Relaxed structures from a DFT study of Mg on Ru's site at the I2 stacking fault on (0001) in Ru (P63/mmc)

They can include metastable forms and reference structures, such as a clean host or a free molecule. Learned potentials proposed many of the starting structures, and made any amorphous part.

A guest at one site (MgRu143), relaxed in r2SCAN:
144
Lattice="8.1128 -4.6839 0 0 9.3679 0 -1.3521 -0.7807 25.6536" pbc="T T T"
Ru 6.764 -3.903 2.083
Ru 2.706 -1.56 2.081
Ru 5.411 -1.561 2.086
Ru 1.353 0.781 2.099
Ru 4.057 0.782 2.083
Ru 6.762 0.782 2.086
Ru 0.002 3.123 2.081
Ru 2.705 3.122 2.083
Ru 5.409 3.123 2.084
Ru 1.354 5.466 2.086
Ru 4.058 5.465 2.086
Ru 0.002 7.809 2.083
Ru 4.061 -2.341 4.216
Ru 6.765 -2.34 4.226
Ru 0.003 0.002 4.217
Ru 2.709 0.002 4.218
Ru 5.414 0.002 4.215
Ru 1.356 2.345 4.218
Ru 4.059 2.344 4.227
Ru 6.762 2.342 4.216
Ru 0.003 4.688 4.216
Ru 2.709 4.688 4.215
Ru 5.409 4.685 4.216
Ru 1.356 7.028 4.226
Ru 6.76 -3.903 6.347
Ru 2.705 -1.563 6.347
Ru 4.059 0.781 6.35
Ru -0.001 3.124 6.347
Ru 2.706 3.125 6.35
Ru 0 7.806 6.347
Ru 5.415 -1.564 6.365
Ru 1.353 0.781 6.361
Ru 6.762 0.781 6.355
Ru 5.404 3.12 6.363
Ru 1.353 5.472 6.365
Ru 4.057 5.465 6.355
Ru -0.004 -0.003 8.439
Ru 2.71 -0.001 8.442
Ru 1.354 2.348 8.442
Ru 6.778 -2.35 8.483
Ru 4.061 -2.341 8.463
Ru 5.413 -0.001 8.462
Ru 4.044 2.335 8.48
Ru 6.761 2.343 8.462
Ru 0.003 4.688 8.463
Ru 2.706 4.688 8.462
Ru 5.41 4.683 8.462
Ru 1.354 7.045 8.483
Ru 6.676 -3.921 10.613
Ru 2.747 -1.626 10.613
Ru 5.4 -1.566 10.601
Ru 4.124 0.761 10.614
Ru 6.751 0.776 10.595
Ru 5.401 3.118 10.601
Ru -0.034 3.192 10.613
Ru 2.721 3.191 10.614
Ru 1.344 5.459 10.601
Ru 4.047 5.458 10.595
Ru -0.058 7.742 10.613
Mg 1.345 0.777 10.691
Ru 5.443 -3.106 12.843
Ru 4.037 -0.762 12.818
Ru 6.77 -0.802 12.84
Ru 5.392 1.576 12.84
Ru 1.358 3.877 12.818
Ru 4.061 3.881 12.84
Ru 6.796 3.923 12.82
Ru 0.031 6.267 12.843
Ru 2.691 6.264 12.84
Ru 1.36 -0.84 12.891
Ru -0.048 1.598 12.891
Ru 2.764 1.596 12.887
Ru 4.055 -2.343 14.974
Ru 6.753 -2.34 14.975
Ru -0.003 -0.001 14.974
Ru 2.705 -0.001 14.974
Ru 5.406 -0.001 14.975
Ru 1.352 2.343 14.974
Ru 4.06 2.344 14.975
Ru 6.759 2.341 14.974
Ru -0.002 4.683 14.974
Ru 2.702 4.682 14.975
Ru 5.407 4.683 14.974
Ru 1.351 7.018 14.975
Ru 5.406 -3.123 17.087
Ru 1.351 -0.779 17.091
Ru 4.055 -0.78 17.08
Ru 6.76 -0.778 17.086
Ru 0.001 1.56 17.091
Ru 2.702 1.56 17.092
Ru 5.411 1.56 17.087
Ru 1.352 3.902 17.08
Ru 4.057 3.906 17.087
Ru 6.762 3.904 17.079
Ru -0.002 6.244 17.087
Ru 2.706 6.243 17.086
Ru 4.054 -2.344 19.227
Ru 6.756 -2.344 19.22
Ru -0.005 -0.003 19.227
Ru 2.702 -0.003 19.225
Ru 5.405 -0.003 19.228
Ru 1.349 2.342 19.225
Ru 4.053 2.34 19.219
Ru 6.757 2.341 19.226
Ru -0.003 4.682 19.227
Ru 2.7 4.682 19.228
Ru 5.406 4.681 19.226
Ru 1.348 7.023 19.22
Ru 5.408 -3.123 21.359
Ru 1.351 -0.782 21.358
Ru 4.055 -0.781 21.353
Ru 6.759 -0.782 21.356
Ru -0.001 1.561 21.358
Ru 2.704 1.561 21.359
Ru 5.406 1.56 21.355
Ru 1.351 3.903 21.353
Ru 4.054 3.902 21.355
Ru 6.76 3.903 21.354
Ru -0.001 6.245 21.359
Ru 2.702 6.244 21.356
Ru 4.055 -2.343 23.485
Ru 6.758 -2.343 23.481
Ru -0.003 -0.002 23.487
Ru 2.703 -0.001 23.483
Ru 5.405 -0.002 23.487
Ru 1.35 2.341 23.483
Ru 4.054 2.341 23.481
Ru 6.759 2.34 23.484
Ru -0.002 4.683 23.485
Ru 2.701 4.682 23.487
Ru 5.406 4.683 23.484
Ru 1.35 7.024 23.481
Ru 5.411 -3.122 25.614
Ru -1.349 -0.779 25.606
Ru 1.354 -0.779 25.609
Ru 4.059 -0.779 25.611
Ru 6.762 -0.78 25.612
Ru 0.002 1.562 25.609
Ru 2.706 1.562 25.615
Ru 5.411 1.562 25.612
Ru 1.355 3.905 25.611
Ru 4.058 3.905 25.612
Ru 0.002 6.247 25.614
Ru 2.706 6.246 25.612

A guest at one site (MgRu143), relaxed in r2SCAN:
144
Lattice="8.1128 -4.6839 0 0 9.3679 0 -1.3521 -0.7807 25.6536" pbc="T T T"
Ru 6.761 -3.902 2.086
Ru 2.704 -1.559 2.092
Ru 5.41 -1.559 2.081
Ru 1.355 0.782 2.086
Ru 4.059 0.782 2.08
Ru 6.762 0.781 2.08
Ru 0.002 3.121 2.092
Ru 2.707 3.124 2.08
Ru 5.413 3.125 2.093
Ru 1.354 5.465 2.081
Ru 4.058 5.466 2.08
Ru 0.001 7.806 2.086
Ru 4.058 -2.339 4.224
Ru 6.765 -2.332 4.207
Ru 0.004 0.002 4.235
Ru 2.715 0 4.208
Ru 5.413 0.003 4.216
Ru 4.062 2.345 4.222
Ru 6.759 2.339 4.21
Ru 1.357 2.351 4.208
Ru 0.004 4.684 4.224
Ru 2.709 4.686 4.216
Ru 5.405 4.684 4.21
Ru 1.363 7.024 4.207
Ru 6.757 -3.9 6.312
Ru 1.36 0.785 6.314
Ru 0 7.802 6.312
Ru 2.695 -1.557 6.36
Ru 5.406 -1.558 6.354
Ru 4.06 0.782 6.354
Ru 6.761 0.778 6.355
Ru 0 3.113 6.36
Ru 2.707 3.125 6.354
Ru 5.419 3.128 6.362
Ru 1.354 5.461 6.354
Ru 4.054 5.466 6.355
Ru 4.059 -2.34 8.47
Ru 6.755 -2.318 8.471
Mg 0.003 0.001 8.539
Ru 2.732 -0.005 8.472
Ru 5.411 0.001 8.475
Ru 4.058 2.343 8.469
Ru 6.747 2.326 8.473
Ru 1.361 2.368 8.472
Ru 0.003 4.685 8.47
Ru 2.707 4.685 8.475
Ru 5.388 4.68 8.473
Ru 1.371 7.009 8.471
Ru 2.677 -1.56 10.591
Ru 5.396 -1.581 10.61
Ru 4.038 0.792 10.61
Ru 6.77 0.777 10.611
Ru -0.012 3.099 10.591
Ru 2.705 3.101 10.61
Ru 5.412 3.124 10.592
Ru 1.329 5.463 10.61
Ru 4.058 5.474 10.611
Ru 6.688 -3.869 10.69
Ru 1.412 0.815 10.693
Ru -0.007 7.727 10.69
Ru 5.415 -3.121 12.826
Ru 1.348 -0.769 12.833
Ru 4.075 -0.773 12.848
Ru 6.761 -0.767 12.846
Ru 0.008 1.552 12.833
Ru 2.704 1.561 12.822
Ru 5.416 1.555 12.847
Ru 1.368 3.916 12.848
Ru 4.055 3.912 12.847
Ru 6.78 3.914 12.838
Ru 2.716 6.239 12.846
Ru 0.005 6.251 12.826
Ru 4.048 -2.339 14.977
Ru 6.755 -2.343 14.98
Ru -0.002 -0.001 14.978
Ru 2.704 -0.001 14.978
Ru 5.406 -0.001 14.966
Ru 1.351 2.342 14.978
Ru 4.059 2.344 14.979
Ru 6.759 2.339 14.978
Ru -0.002 4.675 14.977
Ru 2.702 4.683 14.966
Ru 5.405 4.684 14.978
Ru 1.348 7.022 14.98
Ru 5.407 -3.122 17.083
Ru 1.352 -0.782 17.085
Ru 4.056 -0.78 17.091
Ru 6.759 -0.781 17.089
Ru -0.001 1.562 17.085
Ru 2.705 1.562 17.081
Ru 5.408 1.56 17.088
Ru 1.352 3.903 17.091
Ru 4.055 3.903 17.088
Ru 6.758 3.902 17.087
Ru 0 6.243 17.083
Ru 2.703 6.244 17.089
Ru 4.052 -2.344 19.222
Ru 6.757 -2.346 19.226
Ru -0.005 -0.003 19.221
Ru 2.699 -0.001 19.222
Ru 5.404 -0.003 19.216
Ru 1.349 2.338 19.222
Ru 4.054 2.341 19.225
Ru 6.758 2.341 19.225
Ru -0.004 4.681 19.222
Ru 2.7 4.682 19.216
Ru 5.406 4.682 19.225
Ru 1.347 7.025 19.226
Ru 5.406 -3.122 21.353
Ru 1.351 -0.781 21.355
Ru 4.055 -0.781 21.357
Ru 6.758 -0.782 21.355
Ru -0.001 1.561 21.355
Ru 2.703 1.561 21.352
Ru 5.407 1.559 21.355
Ru 1.351 3.903 21.357
Ru 4.054 3.903 21.355
Ru 6.76 3.903 21.363
Ru -0.001 6.243 21.353
Ru 2.702 6.244 21.355
Ru 4.054 -2.343 23.483
Ru 6.758 -2.344 23.485
Ru -0.002 -0.001 23.478
Ru 2.703 -0.001 23.483
Ru 5.407 -0.001 23.48
Ru 1.351 2.341 23.483
Ru 4.055 2.341 23.485
Ru 6.759 2.341 23.479
Ru -0.002 4.682 23.483
Ru 2.702 4.683 23.48
Ru 5.407 4.683 23.479
Ru 1.349 7.024 23.485
Ru 2.705 -3.121 25.61
Ru 5.412 -3.121 25.605
Ru -1.349 -0.779 25.622
Ru 1.353 -0.779 25.605
Ru 4.059 -0.779 25.611
Ru 0.002 1.561 25.605
Ru 2.708 1.563 25.608
Ru 5.412 1.564 25.606
Ru -1.35 3.904 25.61
Ru 1.355 3.905 25.611
Ru 4.061 3.904 25.606
Ru 0.003 6.247 25.605

A guest at one site (MgRu143), relaxed in r2SCAN:
144
Lattice="8.1128 -4.6839 0 0 9.3679 0 -1.3521 -0.7807 25.6536" pbc="T T T"
Ru 6.755 -3.899 2.076
Ru 2.705 -1.569 2.074
Ru 5.412 -1.562 2.087
Ru 1.354 0.782 2.1
Ru 4.066 0.786 2.075
Ru 6.762 0.782 2.082
Ru -0.006 3.127 2.074
Ru 2.714 3.129 2.075
Ru 5.408 3.122 2.085
Ru 1.354 5.468 2.087
Ru 4.058 5.465 2.082
Ru 0.001 7.799 2.076
Ru 4.063 -2.339 4.215
Ru 6.773 -2.343 4.228
Ru -0.011 -0.006 4.168
Ru 2.722 -0.006 4.168
Ru 5.413 0 4.216
Ru 4.054 2.341 4.228
Ru 6.761 2.345 4.215
Ru 1.356 2.36 4.168
Ru 0.006 4.689 4.215
Ru 2.706 4.688 4.216
Ru 5.411 4.682 4.215
Ru 1.357 7.037 4.228
Mg 1.353 0.781 6.339
Ru 6.732 -3.899 6.362
Ru 2.716 -1.589 6.364
Ru 5.407 -1.561 6.363
Ru 4.084 0.785 6.362
Ru 6.761 0.781 6.364
Ru -0.018 3.146 6.364
Ru 2.722 3.145 6.362
Ru 5.41 3.124 6.365
Ru 1.351 5.463 6.363
Ru 4.056 5.465 6.364
Ru -0.011 7.779 6.362
Ru 4.064 -2.342 8.482
Ru 6.77 -2.344 8.471
Ru -0.004 -0.002 8.522
Ru 2.708 0 8.524
Ru 5.413 -0.004 8.482
Ru 1.354 2.345 8.524
Ru 4.052 2.339 8.471
Ru 6.757 2.342 8.482
Ru 0.003 4.69 8.482
Ru 2.703 4.69 8.482
Ru 5.407 4.681 8.482
Ru 1.355 7.035 8.471
Ru 6.743 -3.918 10.622
Ru 2.708 -1.57 10.625
Ru 5.398 -1.564 10.605
Ru 1.339 0.773 10.594
Ru 4.061 0.764 10.621
Ru 6.749 0.773 10.615
Ru -0.006 3.13 10.625
Ru 2.692 3.134 10.621
Ru 5.403 3.119 10.61
Ru 1.345 5.456 10.605
Ru 4.044 5.458 10.615
Ru -0.022 7.799 10.622
Ru 5.422 -3.118 12.844
Ru 1.361 -0.787 12.849
Ru 4.06 -0.774 12.837
Ru 6.773 -0.778 12.843
Ru -0.001 1.573 12.849
Ru 5.412 1.567 12.841
Ru 1.36 3.903 12.837
Ru 4.063 3.903 12.841
Ru 6.773 3.911 12.838
Ru 0.01 6.254 12.844
Ru 2.712 6.255 12.843
Ru 2.724 1.573 12.851
Ru 4.055 -2.343 14.976
Ru 6.758 -2.343 14.974
Ru -0.001 -0.001 14.975
Ru 2.702 -0.001 14.972
Ru 5.407 -0.001 14.977
Ru 1.35 2.341 14.972
Ru 4.056 2.341 14.974
Ru 6.759 2.34 14.975
Ru -0.002 4.683 14.976
Ru 2.702 4.683 14.977
Ru 5.406 4.683 14.975
Ru 1.35 7.024 14.974
Ru 5.408 -3.124 17.086
Ru 1.351 -0.78 17.086
Ru 4.056 -0.78 17.083
Ru 6.759 -0.78 17.084
Ru 0 1.56 17.086
Ru 2.703 1.561 17.086
Ru 5.409 1.56 17.084
Ru 1.352 3.903 17.083
Ru 4.055 3.904 17.084
Ru 6.761 3.904 17.083
Ru -0.001 6.245 17.086
Ru 2.704 6.244 17.084
Ru 4.054 -2.343 19.222
Ru 6.757 -2.343 19.22
Ru -0.005 -0.003 19.229
Ru 2.702 -0.002 19.221
Ru 5.404 -0.003 19.223
Ru 1.349 2.341 19.221
Ru 4.053 2.34 19.219
Ru 6.757 2.341 19.222
Ru -0.002 4.682 19.222
Ru 2.7 4.681 19.223
Ru 5.406 4.681 19.222
Ru 1.349 7.024 19.22
Ru 5.407 -3.123 21.354
Ru 1.351 -0.781 21.35
Ru 4.055 -0.781 21.353
Ru 6.759 -0.781 21.353
Ru -0.001 1.561 21.35
Ru 2.703 1.561 21.355
Ru 5.407 1.56 21.353
Ru 1.351 3.903 21.353
Ru 4.055 3.903 21.353
Ru 6.76 3.903 21.352
Ru -0.001 6.244 21.354
Ru 2.703 6.244 21.353
Ru 4.055 -2.343 23.48
Ru 6.758 -2.344 23.476
Ru -0.001 -0.001 23.492
Ru 2.701 -0.001 23.476
Ru 5.407 -0.001 23.482
Ru 1.35 2.34 23.476
Ru 4.054 2.341 23.479
Ru 6.759 2.342 23.477
Ru -0.002 4.683 23.48
Ru 2.703 4.683 23.482
Ru 5.408 4.683 23.477
Ru 1.349 7.025 23.476
Ru 5.412 -3.122 25.614
Ru 1.356 -0.78 25.609
Ru 4.06 -0.779 25.606
Ru 6.762 -0.778 25.606
Ru 0.002 1.564 25.609
Ru 2.706 1.562 25.613
Ru 5.41 1.562 25.606
Ru 1.355 3.906 25.606
Ru 4.058 3.905 25.606
Ru 6.762 3.904 25.608
Ru 0.003 6.248 25.614
Ru 2.707 6.245 25.606

A guest at one site (MgRu143), relaxed in r2SCAN:
144
Lattice="8.1128 -4.6839 0 0 9.3679 0 -1.3521 -0.7807 25.6536" pbc="T T T"
Ru 6.732 -3.897 2.089
Ru 2.717 -1.589 2.089
Ru 5.407 -1.559 2.089
Mg 1.354 0.782 2.094
Ru 4.087 0.786 2.089
Ru 6.762 0.782 2.089
Ru -0.018 3.147 2.089
Ru 2.724 3.147 2.089
Ru 5.413 3.125 2.088
Ru 1.353 5.462 2.089
Ru 4.058 5.465 2.089
Ru -0.009 7.778 2.089
Ru 4.063 -2.339 4.23
Ru 6.773 -2.344 4.217
Ru 5.413 -0.001 4.231
Ru 4.053 2.34 4.217
Ru 6.762 2.345 4.231
Ru 0.005 4.688 4.23
Ru 2.706 4.688 4.231
Ru 5.412 4.683 4.231
Ru 1.357 7.037 4.217
Ru -0.011 -0.006 4.277
Ru 2.721 -0.006 4.278
Ru 1.355 2.36 4.278
Ru 6.755 -3.899 6.376
Ru 2.705 -1.569 6.378
Ru 5.412 -1.563 6.362
Ru 1.353 0.781 6.351
Ru 4.064 0.785 6.376
Ru 6.761 0.781 6.369
Ru -0.007 3.127 6.378
Ru 2.712 3.127 6.376
Ru 5.406 3.121 6.364
Ru 1.352 5.468 6.362
Ru 4.057 5.465 6.369
Ru 0.001 7.799 6.376
Ru 4.06 -2.342 8.482
Ru 6.763 -2.341 8.474
Ru 0.001 0.001 8.478
Ru 2.706 0.001 8.48
Ru 5.411 0 8.482
Ru 1.354 2.343 8.48
Ru 4.058 2.343 8.475
Ru 6.762 2.343 8.482
Ru 0.002 4.687 8.482
Ru 2.706 4.686 8.482
Ru 5.41 4.685 8.482
Ru 1.354 7.028 8.474
Ru 6.754 -3.913 10.617
Ru 2.698 -1.566 10.619
Ru 5.398 -1.563 10.612
Ru 1.342 0.775 10.597
Ru 4.05 0.771 10.616
Ru 6.75 0.774 10.609
Ru -0.007 3.12 10.619
Ru 2.692 3.122 10.616
Ru 5.401 3.119 10.615
Ru 1.346 5.456 10.612
Ru 4.046 5.459 10.609
Ru -0.012 7.806 10.617
Ru 5.422 -3.117 12.842
Ru 1.364 -0.782 12.84
Ru 4.064 -0.778 12.833
Ru 6.773 -0.78 12.837
Ru 0.005 1.572 12.84
Ru 2.715 1.568 12.843
Ru 5.413 1.569 12.836
Ru 1.358 3.908 12.833
Ru 4.066 3.903 12.836
Ru 6.767 3.907 12.833
Ru 0.011 6.254 12.842
Ru 2.711 6.255 12.837
Ru 4.055 -2.343 14.97
Ru 6.76 -2.343 14.969
Ru -0.002 -0.001 14.974
Ru 2.702 0 14.97
Ru 5.406 -0.002 14.971
Ru 1.351 2.34 14.97
Ru 4.054 2.34 14.969
Ru 6.759 2.34 14.969
Ru -0.001 4.683 14.97
Ru 2.702 4.683 14.971
Ru 5.407 4.684 14.969
Ru 1.35 7.026 14.969
Ru 5.408 -3.123 17.082
Ru 1.351 -0.78 17.078
Ru 4.056 -0.781 17.08
Ru 6.759 -0.78 17.08
Ru 0 1.56 17.078
Ru 2.703 1.561 17.083
Ru 5.409 1.56 17.08
Ru 1.352 3.903 17.08
Ru 4.055 3.904 17.08
Ru 6.761 3.903 17.077
Ru -0.001 6.245 17.082
Ru 2.704 6.244 17.08
Ru 4.053 -2.344 19.216
Ru 6.757 -2.345 19.212
Ru -0.003 -0.002 19.233
Ru 2.699 -0.002 19.214
Ru 5.405 -0.002 19.219
Ru 1.348 2.339 19.214
Ru 4.052 2.339 19.215
Ru 6.758 2.342 19.213
Ru -0.003 4.682 19.216
Ru 2.701 4.682 19.219
Ru 5.407 4.682 19.213
Ru 1.347 7.024 19.212
Ru 4.057 -0.781 21.347
Ru 6.758 -0.78 21.347
Ru 5.406 1.559 21.347
Ru 1.352 3.904 21.347
Ru 4.053 3.903 21.347
Ru 2.703 6.243 21.347
Ru 5.408 -3.124 21.357
Ru 1.353 -0.783 21.35
Ru -0.001 1.563 21.35
Ru 2.702 1.56 21.357
Ru 6.758 3.902 21.351
Ru -0.002 6.245 21.357
Ru 4.057 -2.344 23.484
Ru 6.752 -2.339 23.468
Ru -0.002 -0.001 23.492
Ru 2.709 0.002 23.469
Ru 5.406 -0.002 23.479
Ru 1.357 2.345 23.469
Ru 4.052 2.34 23.483
Ru 6.759 2.333 23.47
Ru -0.002 4.685 23.484
Ru 2.702 4.683 23.479
Ru 5.4 4.687 23.47
Ru 1.35 7.017 23.468
Ru 2.709 -3.121 25.606
Ru 5.419 -3.125 25.618
Ru 1.366 -0.786 25.561
Ru 4.06 -0.782 25.606
Ru 0.002 1.576 25.561
Ru 2.699 1.558 25.618
Ru 5.408 1.563 25.605
Ru -1.349 3.907 25.606
Ru 1.353 3.907 25.606
Ru 4.057 3.902 25.605
Ru 6.751 3.898 25.561
Ru 0.003 6.256 25.618

A guest at one site (MgRu143), relaxed in r2SCAN:
144
Lattice="8.1128 -4.6839 0 0 9.3679 0 -1.3521 -0.7807 25.6536" pbc="T T T"
Ru 6.75 -3.895 2.144
Ru 2.698 -1.557 2.084
Ru 5.406 -1.561 2.097
Ru 1.366 0.789 2.142
Ru 4.059 0.785 2.097
Ru 6.764 0.779 2.097
Ru 0 3.115 2.084
Ru 2.71 3.122 2.097
Ru 5.416 3.127 2.083
Ru 1.351 5.463 2.097
Ru 4.057 5.469 2.097
Ru 0.002 7.793 2.144
Ru 4.057 -2.339 4.223
Ru 6.764 -2.331 4.239
Ru 0.003 0.002 4.211
Ru 2.715 -0.002 4.237
Ru 5.412 0.002 4.229
Ru 4.062 2.345 4.226
Ru 6.757 2.339 4.238
Ru 1.356 2.352 4.237
Ru 0.003 4.683 4.223
Ru 2.708 4.686 4.229
Ru 5.404 4.682 4.238
Ru 1.363 7.023 4.239
Ru 6.76 -3.903 6.367
Ru 2.704 -1.56 6.361
Ru 5.408 -1.559 6.369
Ru 1.353 0.781 6.367
Ru 4.059 0.78 6.369
Ru 6.76 0.779 6.37
Ru 0.001 3.122 6.361
Ru 2.705 3.125 6.369
Ru 5.41 3.123 6.361
Ru 1.354 5.463 6.369
Ru 4.055 5.465 6.37
Ru 0 7.805 6.367
Ru 4.057 -2.341 8.478
Ru 6.762 -2.341 8.482
Ru 0.001 0.001 8.468
Ru 2.705 0.001 8.481
Ru 5.41 0.001 8.478
Ru 1.353 2.342 8.481
Ru 4.06 2.344 8.479
Ru 6.763 2.344 8.481
Ru 0.001 4.683 8.478
Ru 2.706 4.685 8.478
Ru 5.411 4.684 8.481
Ru 1.354 7.027 8.482
Ru 6.749 -3.905 10.612
Ru 2.694 -1.566 10.607
Ru 5.4 -1.567 10.608
Ru 1.346 0.777 10.615
Ru 4.047 0.777 10.609
Ru 6.754 0.777 10.611
Ru -0.01 3.116 10.607
Ru 2.696 3.116 10.609
Ru 5.398 3.117 10.607
Ru 1.343 5.46 10.608
Ru 4.05 5.46 10.611
Ru -0.008 7.797 10.612
Ru 5.416 -3.118 12.834
Ru 1.36 -0.774 12.835
Ru 4.068 -0.773 12.838
Ru 6.768 -0.772 12.837
Ru 0.009 1.565 12.835
Ru 2.709 1.564 12.832
Ru 5.418 1.564 12.837
Ru 1.364 3.91 12.838
Ru 4.064 3.91 12.837
Ru 6.774 3.911 12.847
Ru 0.008 6.249 12.834
Ru 2.715 6.247 12.837
Ru 4.054 -2.342 14.968
Ru 6.759 -2.343 14.969
Ru -0.002 -0.001 14.966
Ru 2.703 -0.001 14.968
Ru 5.407 -0.001 14.967
Ru 1.351 2.341 14.968
Ru 4.056 2.342 14.97
Ru 6.759 2.342 14.965
Ru -0.001 4.682 14.968
Ru 2.703 4.683 14.967
Ru 5.408 4.683 14.965
Ru 1.351 7.025 14.969
Ru 5.409 -3.123 17.073
Ru 1.351 -0.781 17.075
Ru 4.056 -0.781 17.079
Ru 6.76 -0.782 17.078
Ru -0.001 1.56 17.075
Ru 2.705 1.562 17.077
Ru 5.409 1.562 17.075
Ru 1.352 3.903 17.079
Ru 4.057 3.903 17.075
Ru 6.761 3.903 17.092
Ru 0 6.246 17.073
Ru 2.703 6.245 17.078
Ru 4.052 -2.343 19.214
Ru 6.757 -2.346 19.223
Ru -0.002 -0.001 19.217
Ru 2.702 -0.001 19.213
Ru 5.405 -0.003 19.213
Ru 1.35 2.341 19.213
Ru 4.055 2.341 19.223
Ru 6.757 2.338 19.217
Ru -0.003 4.681 19.214
Ru 2.7 4.682 19.213
Ru 5.403 4.683 19.217
Ru 1.347 7.025 19.223
Ru 5.407 -3.115 21.34
Ru 1.358 -0.785 21.34
Ru 4.055 -0.781 21.347
Ru -0.001 1.569 21.34
Ru 5.4 1.555 21.342
Ru 1.351 3.903 21.347
Ru 4.047 3.899 21.342
Ru 0.006 6.24 21.34
Ru 6.759 -0.784 21.355
Ru 2.704 1.561 21.354
Ru 6.759 3.902 21.363
Ru 2.701 6.246 21.355
Ru 0.01 0.006 23.431
Ru 6.759 2.329 23.431
Ru 5.396 4.689 23.431
Ru 6.757 -2.353 23.489
Ru 4.051 -2.343 23.477
Ru 2.703 0.001 23.477
Ru 5.407 -0.004 23.477
Ru 1.353 2.341 23.477
Ru 4.062 2.345 23.489
Ru -0.004 4.68 23.477
Ru 2.7 4.685 23.477
Ru 1.341 7.029 23.489
Ru 2.709 -3.122 25.613
Ru 5.4 -3.093 25.613
Mg -1.35 -0.78 25.617
Ru 1.384 -0.784 25.613
Ru 4.059 -0.779 25.613
Ru 5.393 1.54 25.613
Ru 0.013 1.591 25.613
Ru 2.704 1.561 25.613
Ru -1.349 3.907 25.613
Ru 1.355 3.904 25.613
Ru 4.03 3.901 25.613
Ru 0.021 6.223 25.613
